Relaxed structures: amorphous Sb23Ge14Se63

A learned potential made each cell by melting and quenching, and DFT then relaxed it at 0 K.

A cell of the glass, with its volume free (Ge14Sb22Se61), relaxed in r2SCAN+rVV10:
97
Lattice="14.357 0 0 0 14.357 0 0 0 14.357" pbc="T T T"
Se 3.314 1.749 0.148
Sb 9.98 1.203 0.304
Sb 9.092 11.16 0.598
Se 12.942 5.988 0.776
Sb 1.968 13.731 1.021
Se 0.214 11.258 1.173
Ge 3.428 3.856 1.287
Se 9.688 4.514 1.406
Se 8.335 8.655 1.403
Se 7.416 12.838 1.505
Sb 1.943 9.104 1.605
Sb 0.097 3.072 1.703
Se 5.648 3.922 2.086
Sb 5.627 1.333 2.151
Sb 12.286 13.326 2.227
Se 4.522 7.252 2.511
Ge 11.548 5.404 2.635
Se 0.253 0.631 2.703
Se 10.651 0.894 2.831
Sb 5.584 9.667 2.83
Se 10.573 11.006 2.823
Se 2.036 4.001 3.177
Se 0.224 7.976 3.177
Se 3.092 10.669 3.328
Se 3.728 0.634 3.821
Se 13.027 3.907 3.802
Se 10.855 7.227 3.964
Se 7.281 1.343 4.343
Sb 9.601 12.649 4.647
Se 6.312 12.052 4.835
Ge 4.812 7.073 4.878
Se 9.13 3.908 5.071
Ge 5.578 14.332 5.118
Se 6.257 8.843 5.298
Sb 1.216 9.044 5.325
Se 13.7 11.653 5.286
Se 12.132 13.461 5.294
Se 5.761 5.007 5.608
Ge 10.226 5.852 5.821
Sb 11.322 2.711 5.918
Se 2.687 6.918 5.952
Se 9.58 10.507 6.128
Se 12.209 4.989 6.821
Se 13.718 8.224 7.044
Ge 5.422 11.766 7.031
Se 14.047 1.593 7.167
Se 3.331 10.707 7.209
Se 8.929 6.999 7.404
Se 5.011 14.105 7.414
Sb 12.789 10.605 7.52
Ge 6.982 5.623 7.599
Sb 2.064 12.952 7.732
Se 8.546 13.984 7.868
Se 7.202 3.348 8.347
Se 0.741 5.317 8.414
Se 3.138 2.219 8.474
Sb 9.054 11.511 8.477
Ge 0.951 3.054 8.684
Sb 3.485 5.767 8.683
Se 6.653 10.613 8.668
Se 10.704 2.641 8.767
Se 5.981 7.016 9.137
Se 0.248 11.596 9.117
Ge 12.742 1.388 9.151
Ge 9.792 0.584 9.672
Se 3.082 8.055 9.852
Se 11.832 13.672 9.861
Se 11.475 8.668 10.052
Se 3.198 12.967 10.063
Sb 0.657 8.677 10.495
Se 14.221 2.326 10.713
Se 5.765 1.011 10.798
Sb 3.149 1.083 10.878
Sb 6.65 3.471 10.9
Se 4.041 4.361 11.096
Se 8.889 1.326 11.658
Se 8.243 8.605 11.671
Se 14.285 6.539 11.944
Ge 12.086 7.324 11.938
Sb 10.306 10.195 11.899
Ge 5.181 11.014 11.916
Se 10.572 5.485 11.962
Se 7.498 12.097 12.06
Se 1.867 10.085 12.369
Sb 4.308 6.551 12.608
Sb 14.173 11.564 12.95
Se 0.664 14.027 13.149
Se 4.212 12.94 13.286
Sb 6.571 14.029 13.448
Se 6.603 5.93 13.677
Se 11.695 8.893 13.698
Se 12.136 2.381 13.75
Ge 7.138 8.253 13.773
Ge 11.325 4.594 14.006
Se 5.093 9.437 13.978
Se 11.202 13.352 14.062
Se 2.55 5.618 14.322

A cell of the glass, with its volume free (Ge14Sb24Se65), relaxed in r2SCAN+rVV10:
103
Lattice="14.7609 0 0 0 14.7609 0 0 0 14.7609" pbc="T T T"
Sb 0.928 13.467 0.239
Sb 3.205 2.475 0.35
Se 10.392 10.579 0.336
Se 7.429 6.488 0.636
Sb 3.322 9.409 0.565
Se 6.992 11.979 1.019
Sb 10.4 8.177 1.337
Sb 1.82 5.586 1.459
Se 3.997 7.028 1.522
Se 14.552 2.323 1.756
Se 12.923 8.019 2.065
Se 7.035 1.058 2.228
Se 3.874 13.813 2.164
Sb 12.42 3.815 2.288
Se 12.829 13.545 2.273
Sb 9.218 11.668 2.358
Ge 6.19 13.584 2.53
Se 3.246 3.768 2.644
Sb 10.599 0.006 2.897
Se 1.067 11.989 3.261
Se 4.535 10.288 3.46
Se 10.315 5.909 3.59
Se 1.25 8.202 3.823
Se 8.48 9.566 3.77
Se 11.13 2.314 3.952
Se 13.979 4.863 4.114
Se 6.874 6.419 4.274
Se 1.77 0.689 4.357
Sb 12.533 7.005 4.421
Sb 3.033 13.186 4.551
Ge 6.554 10.632 4.674
Se 6.933 13.036 4.736
Ge 0.563 10.231 4.773
Sb 13.291 13.186 4.796
Se 13.035 10.562 5.154
Se 10.729 13.612 5.246
Se 5.832 2.84 5.31
Sb 4.824 5.24 5.3
Sb 3.511 8.635 5.29
Sb 8.748 5.125 5.569
Se 13.504 1.575 6.385
Ge 1 0.935 6.553
Se 2.126 10.441 6.594
Se 6.005 9.694 6.777
Se 4.808 14.737 7.105
Se 2.287 2.882 7.175
Se 1.735 6.404 7.195
Se 9.046 7.085 7.27
Se 11.349 4.113 7.433
Sb 13.983 3.884 7.492
Se 9.052 11.648 7.727
Se 5.595 5.747 7.768
Sb 5.517 2.442 7.854
Se 1.142 13.812 7.973
Se 8.111 2.31 8.127
Se 12.602 8.028 8.07
Ge 10.994 6.259 8.312
Sb 6.277 11.941 8.311
Se 12.25 11.512 8.496
Ge 3.487 6.192 8.751
Sb 1.017 8.361 8.94
Ge 3.33 14.171 8.878
Ge 1.979 2.831 9.543
Sb 10.915 13.488 9.603
Se 3.507 8.335 9.745
Sb 9.221 10.121 9.744
Se 14.423 2.789 9.887
Se 3.99 12.184 9.886
Se 7.152 14.377 10.067
Se 6.674 10.293 10.318
Se 3.107 4.688 10.548
Ge 12.771 7.744 10.469
Se 3.239 1.09 10.573
Se 0.916 11.04 10.637
Ge 13.326 11.437 10.594
Sb 8.074 1.996 10.719
Se 10.688 2.015 10.713
Se 10.968 6.208 10.693
Se 0.104 6.754 10.836
Se 12.93 13.634 11.319
Se 9.796 12.047 11.574
Se 7.638 6.771 11.759
Se 12.31 9.637 11.866
Sb 7.19 12.886 12.179
Ge 11.065 2.682 12.986
Ge 0.968 10.652 13.027
Se 13.131 3.841 13.134
Se 0.681 0.623 13.173
Se 8.656 0.078 13.401
Sb 5.605 6.853 13.543
Ge 8.896 6.031 13.608
Se 1.542 8.442 13.622
Se 4.863 14.233 13.632
Se 5.358 9.434 13.678
Se 2.739 12.117 13.651
Se 2.115 4.46 13.867
Se 11.065 6.911 13.93
Se 5.516 3.29 14.05
Se 9.138 3.641 13.987
Ge 13.809 1.885 14.337
Se 13.97 11.616 14.29
Se 11.652 0.841 14.412
Sb 6.561 1.021 14.469

A cell of the glass, with its volume free (Ge14Sb22Se61), relaxed in r2SCAN+rVV10:
97
Lattice="14.4246 0 0 0 14.4246 0 0 0 14.4246" pbc="T T T"
Sb 10.893 10.732 0.121
Se 6.802 11.076 0.138
Sb 4.133 11.257 0.085
Sb 11.641 14.307 0.282
Se 5.467 4.258 0.386
Se 13.417 3.516 0.799
Se 4.037 13.63 1.195
Sb 10.894 6.306 1.319
Se 13.146 10.668 1.465
Se 2.844 6.291 1.596
Ge 4.567 7.91 1.551
Se 9.95 12.682 1.615
Se 7.439 0.721 1.831
Se 0.034 14.106 1.797
Se 8.537 4.109 2.336
Ge 14.252 1.963 2.399
Se 3.882 10.001 2.398
Ge 6.285 4.937 2.509
Se 10.107 8.482 2.532
Se 13.748 7.083 2.593
Se 6.444 7.293 2.826
Sb 6.106 13.199 2.919
Ge 12.389 9.014 2.962
Se 2.088 2.385 3.099
Sb 2.128 14.185 3.424
Se 12.731 2.353 4.129
Sb 10.761 0.242 4.384
Se 5.164 4.039 4.356
Se 11.967 12.363 4.535
Sb 6.843 2.015 4.64
Se 1.345 11.088 4.73
Se 4.906 0.241 4.767
Se 7.391 10.113 5.092
Se 8.264 13.619 5.117
Sb 14.375 7.401 5.156
Se 12.565 9.281 5.302
Sb 3.88 11.182 5.412
Se 0.27 0.098 5.533
Se 12.976 5.305 5.735
Se 3.922 8.669 6.102
Sb 0.897 2.628 6.253
Se 7.094 6.443 6.546
Ge 6.246 8.605 6.54
Ge 1.009 12.523 6.637
Ge 11.748 12.667 6.875
Se 11.265 0.585 6.96
Sb 7.795 11.847 7.004
Se 7.177 2.806 7.097
Se 3.279 1.913 7.282
Se 2.29 5.477 7.261
Se 10.151 4.555 7.677
Se 3.102 12.322 7.674
Se 10.181 11.245 7.933
Se 13.674 12.025 8.154
Sb 8.12 0.702 8.254
Sb 12.564 5.373 8.331
Se 1.183 9.086 8.253
Se 11.918 7.906 8.403
Se 14.306 2.294 8.686
Sb 4.375 4.621 8.654
Sb 8.518 7.313 8.693
Se 6.831 9.345 8.773
Se 5.623 0.283 9.016
Ge 2.091 7.038 9.026
Ge 2.119 1.871 9.355
Ge 13.783 8.47 9.691
Ge 9.353 4.145 9.894
Se 4.221 6.986 9.99
Se 7.429 5.476 10.32
Se 2.269 14.09 10.317
Se 9.109 1.876 10.41
Se 3.131 3.533 10.7
Se 0.404 6.526 10.652
Se 8.18 12.457 11.012
Ge 6.076 13.617 11.028
Se 9.648 8.807 11.165
Se 13.219 10.115 11.268
Se 4.635 11.724 11.29
Se 11.047 4.874 11.439
Sb 1.326 10.362 11.854
Sb 6.842 10.403 11.968
Se 13.401 1.001 12.081
Ge 1.138 0.018 12.365
Ge 10.334 6.982 12.364
Se 5.973 0.745 12.785
Se 11.62 12.552 12.81
Sb 0.177 3.181 12.948
Sb 2.694 6.827 13.431
Se 1.055 12.358 13.541
Se 5.024 8.018 13.616
Se 9.892 1.513 13.725
Se 2.196 1.705 13.66
Se 12.253 7.342 13.733
Se 1.247 8.904 14.009
Sb 8.037 13.98 13.961
Se 8.693 6.592 14.143
Sb 7.972 3.94 14.193

A cell of the glass, with its volume free (Ge14Sb24Se65), relaxed in r2SCAN+rVV10:
103
Lattice="14.6505 0 0 0 14.6505 0 0 0 14.6505" pbc="T T T"
Sb 12.253 10.608 0.068
Sb 14.572 0.108 0.347
Ge 8.718 11.836 0.518
Se 11.986 5.938 0.687
Se 4.645 4.942 0.756
Se 8.59 9.45 0.779
Se 8.775 0.97 0.897
Sb 7.084 3.906 1.001
Se 8.49 6.049 1.117
Sb 3.263 2.729 1.156
Se 2.29 13.989 1.218
Sb 6.442 14.467 1.231
Se 1.136 7.116 1.418
Se 14.135 11.603 1.611
Se 14.396 2.376 1.956
Se 4.72 11.617 2.491
Sb 12.941 8.694 2.729
Se 8.428 12.939 2.779
Se 5.52 7.878 2.902
Se 11.679 14.369 2.903
Se 10.955 10.581 3.042
Sb 12.55 4.963 3.064
Se 10.368 3.505 3.176
Se 4.37 2.029 3.436
Sb 7.847 6.862 3.523
Ge 13.497 0.99 3.678
Sb 4.352 5.699 3.709
Ge 6.651 11.781 3.86
Sb 12.985 12.266 3.871
Se 0.545 14.118 4.219
Se 11.521 7.056 4.266
Se 3.238 11.259 4.29
Se 6.653 4.653 4.356
Se 14.557 9.478 4.62
Sb 2.259 1.865 5.016
Se 7.6 9.935 4.958
Sb 9.716 11.449 5.348
Ge 10.707 2.849 5.433
Se 6.18 13.507 5.393
Se 13.007 2.202 5.732
Se 0.155 5.654 5.831
Se 9.335 0.951 5.922
Se 3.895 7.256 5.997
Ge 4.017 12.772 5.999
Sb 13.616 7.922 6.523
Se 3.069 0.144 6.767
Se 10.18 4.726 6.798
Se 3.4 3.581 6.855
Se 10.768 9.685 6.941
Sb 7.008 1.87 6.976
Se 7.733 7.593 7.475
Se 12.693 13.118 7.462
Sb 1.968 6.135 7.58
Sb 5.568 6.171 7.744
Se 1.042 8.58 7.965
Se 4.071 11.539 8.006
Sb 12.305 4.347 8.37
Ge 11.409 11.38 8.481
Sb 1.53 11.752 8.648
Sb 11.026 0.085 8.7
Se 6.521 14.604 8.655
Se 9.45 12.67 8.935
Se 7.719 3.366 8.963
Sb 2.745 2.473 9.277
Se 4.375 7.89 9.378
Se 0.402 3.415 9.503
Se 12.816 6.602 9.557
Se 7.94 6.773 9.684
Se 1.386 14.06 9.859
Sb 10.778 8.238 10.068
Se 12.533 10.248 10.234
Se 10.925 3.317 10.343
Se 6.701 10.545 10.429
Sb 6.603 1.683 10.621
Ge 14.046 12.827 10.588
Ge 6.296 8.228 10.666
Se 2.054 10.099 10.674
Se 3.697 4.231 10.957
Se 12.169 14.382 11.156
Sb 1.52 5.671 11.258
Se 8.783 10.584 11.542
Se 8.684 0.424 11.591
Sb 12.86 2.305 11.72
Se 3.998 13.046 12.259
Ge 2.153 11.529 12.523
Se 10.612 7.573 12.61
Se 3.281 7.049 12.733
Se 6.548 7.613 12.937
Se 1.297 1.335 13.039
Se 14.264 8.231 13.01
Se 14.63 12.365 12.989
Se 7.798 3.846 13.083
Ge 8.611 8.777 13.132
Se 0.312 4.444 13.313
Ge 9.136 1.897 13.384
Ge 3.086 14.61 13.729
Se 11.425 2.287 13.92
Ge 1.788 8.267 14.023
Se 4.951 1.476 14.089
Se 6.667 12.551 14.145
Se 10.709 12.583 14.127
Ge 14.16 6.331 14.475
Se 2.761 10.352 14.514

A cell of the glass, with its volume free (Ge14Sb22Se61), relaxed in r2SCAN+rVV10:
97
Lattice="14.3845 0 0 0 14.3845 0 0 0 14.3845" pbc="T T T"
Se 8.166 0.327 0.048
Ge 13.492 10.589 0.041
Se 0.511 12.553 0.026
Se 4.418 2.879 0.109
Se 4.418 13.09 0.572
Ge 2.566 11.619 0.81
Se 3.102 6.084 0.852
Se 13.333 1.211 1.276
Se 7.764 4.216 1.362
Sb 1.644 4.13 1.712
Se 9.272 7.692 1.843
Se 13.49 9.29 2.02
Se 6.178 10.147 2.144
Sb 5.945 2.464 2.163
Sb 6.787 7.609 2.629
Sb 2.113 7.704 2.624
Se 11.563 4.509 2.694
Ge 12.077 2.21 3.034
Ge 9.358 3.686 3.038
Se 2.071 0.72 3.116
Se 2.474 11.352 3.179
Se 9.858 1.373 3.315
Se 13.17 12.586 3.534
Se 4.529 4.097 3.601
Se 0.537 5.692 3.631
Ge 0.236 10.686 3.606
Sb 9.498 9.537 3.658
Se 3.978 7.478 4.423
Ge 0.202 14.294 4.375
Se 5.234 13.371 4.556
Se 11.568 8.653 4.948
Se 7.564 8.426 5.004
Ge 3.24 0.132 5.12
Se 13.296 1.79 5.05
Se 8.515 4.629 5.059
Se 0.495 9.155 5.425
Sb 5.914 2.892 5.561
Sb 3.13 9.555 5.743
Sb 1.67 4.563 5.812
Se 8.556 13.393 6.017
Se 1.442 13.328 6.182
Se 12.001 5.068 6.365
Se 3.627 1.922 6.565
Ge 6.349 12.89 6.646
Sb 10.399 7.239 6.786
Sb 9.828 3.145 6.875
Se 11.98 12.614 6.918
Se 5.591 5.028 7.006
Se 5.823 10.644 7.172
Se 1.028 6.259 7.619
Se 3.863 8.014 7.779
Se 7.48 1.969 7.944
Se 9.485 10.212 8.337
Sb 9.808 12.777 8.253
Se 0.784 2.429 8.422
Ge 13.162 5.847 8.352
Ge 7.034 4.168 8.698
Se 12.034 7.915 8.729
Sb 3.613 12.282 8.743
Sb 13.474 13.789 8.692
Se 5.646 13.9 8.684
Se 9.308 4.869 8.759
Se 0.854 9.896 9.075
Se 11.749 1.294 9.26
Sb 7.194 10.534 9.565
Sb 3.037 1.884 9.702
Se 6.734 7.969 9.743
Ge 2.927 8.928 9.732
Sb 3.551 5.222 9.926
Ge 13.541 2.625 10.175
Se 12.748 4.814 10.502
Se 2.239 13.883 10.512
Se 6.066 4.631 10.802
Se 4.173 10.711 10.762
Se 12.733 12.383 10.794
Se 8.842 1.205 10.939
Sb 0.647 11.279 11.297
Se 2.823 7.234 11.397
Se 2.41 3.595 11.631
Se 5.323 0.481 11.724
Se 9.418 6.303 11.804
Ge 7.668 7.903 11.947
Sb 11.166 9.508 11.901
Se 14.09 1.48 12.219
Se 8.511 10.084 12.33
Se 14.076 9.143 12.624
Sb 7.14 2.053 12.734
Sb 10.325 0.668 13.001
Se 11.056 7.231 13.191
Sb 3.415 0.647 13.437
Se 10.823 3.233 13.463
Se 6.076 7.44 13.663
Ge 13.089 2.862 13.913
Sb 5.622 10.004 14.032
Se 11.265 11.16 13.98
Se 14.271 4.862 14.264
Se 3.011 9.507 14.252

A cell of the glass, with its volume free (Ge14Sb24Se65), relaxed in r2SCAN+rVV10:
103
Lattice="14.6916 0 0 0 14.6916 0 0 0 14.6916" pbc="T T T"
Ge 2.128 7.735 0.024
Se 13.483 10.831 0.021
Se 8.819 11.854 0.029
Se 10.051 0.999 0.326
Se 6.215 14.609 0.335
Ge 6.196 2.281 0.501
Sb 0.966 4.516 0.659
Sb 13.203 13.297 0.854
Sb 8.886 7.902 1.169
Se 1.759 9.737 1.262
Se 3.963 2.49 1.369
Se 3.23 6.164 1.353
Se 5.086 9.812 1.494
Se 0.954 13.205 1.776
Se 7.426 3.679 1.945
Se 12.963 1.489 2.363
Se 10.629 9.539 2.49
Se 7.171 9.423 2.593
Sb 9.055 11.512 2.613
Se 14.023 6.12 2.799
Sb 0.928 0.794 2.998
Se 9.339 6.153 3.121
Sb 3.269 8.808 3.141
Sb 4.327 12.626 3.133
Se 11.973 12.607 3.099
Se 8.014 0.117 3.329
Sb 9.192 2.402 3.452
Sb 4.93 2.113 3.827
Se 5.913 6.397 4.035
Se 14.058 9.738 4.02
Ge 12.567 0.002 4.141
Sb 12.186 4.788 4.198
Se 3.361 0.057 4.465
Se 0.887 6.358 4.561
Se 2.851 11.099 4.564
Se 6.364 12.285 4.758
Se 3.159 3.731 4.898
Se 14.672 14.429 5.207
Se 13.914 3.22 5.33
Sb 8.135 6.642 5.379
Ge 14.085 7.943 5.541
Se 7.946 3.16 5.635
Sb 8.977 13.823 5.594
Ge 4.577 5.446 5.732
Se 11.03 0.803 5.786
Se 11.939 6.856 5.776
Se 8.344 9.248 5.821
Sb 5.775 9.943 5.816
Se 11.529 10.992 6.176
Sb 14.141 11.176 6.191
Se 3.221 7.174 6.699
Ge 7.645 1.122 6.893
Se 5.309 0.727 7.186
Ge 13.373 3.503 7.589
Se 14.615 8.949 7.602
Se 5.833 4.883 7.667
Se 11.06 3.759 8.016
Se 5.624 10.889 8.232
Ge 11.195 11.573 8.43
Se 14.36 5.458 8.497
Se 14.214 1.545 8.631
Ge 4.275 6.381 8.715
Se 2.154 12.335 8.718
Se 9.049 12.518 8.684
Sb 11.883 6.092 8.948
Sb 7.992 10.043 8.957
Se 13.112 12.897 8.994
Se 8.241 1.661 9.126
Sb 11.927 0.524 9.217
Se 11.141 9.405 9.468
Sb 5.656 1.448 9.673
Se 5.512 7.795 10.133
Se 2.763 5.396 10.183
Sb 2.187 10.237 10.431
Se 2.396 1.007 10.511
Ge 3.235 13.459 10.481
Se 5.585 13.708 10.661
Se 14.432 9.689 11.165
Se 8.56 5.957 11.293
Se 12.494 5.377 11.395
Ge 10.302 10.018 11.642
Se 7.938 10.251 11.609
Se 12.264 0.7 11.894
Se 8.573 14.524 11.928
Se 11.22 12.132 12.048
Sb 4.457 6.274 12.051
Sb 14.265 2.632 12.328
Se 2.769 11.979 12.297
Sb 13.826 11.89 12.354
Ge 10.596 6.239 12.48
Sb 9.964 1.936 12.586
Se 3.416 8.5 12.876
Se 6.692 3.157 13.002
Se 2.237 3.878 13.009
Sb 3.005 1.374 13.068
Se 11.127 8.456 13.253
Ge 7.799 5.268 13.506
Se 0.633 0.74 13.836
Se 0.17 6.596 14.019
Ge 8.421 14.127 14.261
Se 13.103 3.605 14.389
Se 10.013 4.97 14.441
Se 6.456 6.745 14.631
